Crystal record: HfP2O6Cl2 (P-3m1)

This crystal was built from HfP2O6F2 (P-3m1; itself a constructed crystal) by replacing F by Cl.

VASP relaxed the cell in HSE06+D3, with PBE PAW potentials (O, P, Cl, Hf_pv), a 520 eV cutoff, Gaussian smearing of 0.02 eV, 25% exact exchange screened at 0.2 1/Å, and energies, forces and stresses corrected to twice the k-points along each axis by r2SCAN's change. That geometry also served for G0W0@HSE06 (VASP).

Computing times, on virtual CPUs of a shared AMD EPYC server
Method | k-points | One run
HSE06+D3 (VASP) | 3×3×3 | not given
r2SCAN+D3(BJ) (VASP) | 5×5×4 | not given
MS2 (GPAW) | 5×5×4 | 12 min on 2 CPUs
SCAN+rVV10 (VASP) | 5×5×4 | not given
HSE12s (VASP) | 3×3×3 | not given
G0W0@HSE06 (VASP) | 3×3×2 | not given
evGW0@PBEsol (VASP) | 3×3×2 | not given
G0W0+BSE (VASP) | 4×4×3 | not given
One run is the wall time to compute the 11-atom cell from scratch, at fixed geometry with those k-points, plus any analysis of its bands, orbitals and charges, which differs between methods. Semilocal runs correct the energies, forces and stresses of HSE06+D3 (VASP) and HSE12s (VASP) for a coarse k-mesh, and a single run's time leaves them out. The time of a method with +BSE in its name includes its semilocal bands and screening, but not the run whose gap it borrows.

The G0W0@HSE06 gap is rough, as its basis and k-mesh aren't fully converged. HSE06+D3 (VASP): In tests on layered crystals, this functional mostly had a layer's own lattice within 1%, but put the layers 2 to 3% too far apart. The HSE06+D3 k-mesh is coarse, which can put its gap about 0.05 eV off. A review of the runs doubts the harmonic-mean electron mass from HSE06+D3 (VASP) and HSE12s (VASP), as the k-points may have missed a band edge, or a crossing of bands. A review of the runs doubts the harmonic-mean electron mass from MS2 (GPAW), as the result may have an error that comes from the set-up or the analysis.

Property | Method and value
Band gap (eV) | HSE06+D3 gives 6.12, G0W0@HSE06 gives 8.21
Volume per atom (Å³) | HSE06+D3 gives 16.43
Harmonic-mean electron mass (m_e) | HSE06+D3 gives 1.118

In HSE06+D3 the gap is indirect; the valence edge is mainly Cl p; the conduction edge is mainly Hf d. The self-consistent evGW0@PBEsol in the program VASP gives a band gap of 7.98 eV. Local-orbital vdW-DF-C09 in the program SIESTA disagrees on the volume per atom, giving 15.16 Å³. Excitons were added by the Bethe-Salpeter equation (G0W0+BSE, in VASP), on PBEsol bands moved rigidly to the gap of G0W0@HSE06. In tests, such excitons' binding energies lay up to 35% above those of published calculations. The ions are held still. In a polar crystal their screening weakens the real binding, at times severalfold if it is well under 1 eV. The equation's k-mesh and limited bands can put its refractive index 5% off, or 10% near the absorption edge. Too narrow a borrowed gap puts the excitons too low by as much, and an index too high. In G0W0+BSE, the lowest direct exciton's binding energy is 1.14 eV and the mean refractive index at 589 nm is 1.70. The binding energy counts from the smallest direct gap, and that exciton is dark or weak.

At 0 K, the machine-learned potential SevenNet-0+D3(BJ) finds no imaginary vibration at the zone centre.

The crystal is trigonal (P-3m1). Its primitive cell in POSCAR format:
HfP2O6Cl2
1.0
5.4596 0 0
-2.7298 4.7281 0
0 0 7.0012
O Cl P Hf
6 2 2 1
Direct
0.1803 0.8197 0.1628
0.8197 0.1803 0.8372
0.1803 0.3606 0.1628
0.8197 0.6394 0.8372
0.6394 0.8197 0.1628
0.3606 0.1803 0.8372
0.3333 0.6667 0.5071
0.6667 0.3333 0.4929
0.3333 0.6667 0.2245
0.6667 0.3333 0.7755
0 0 0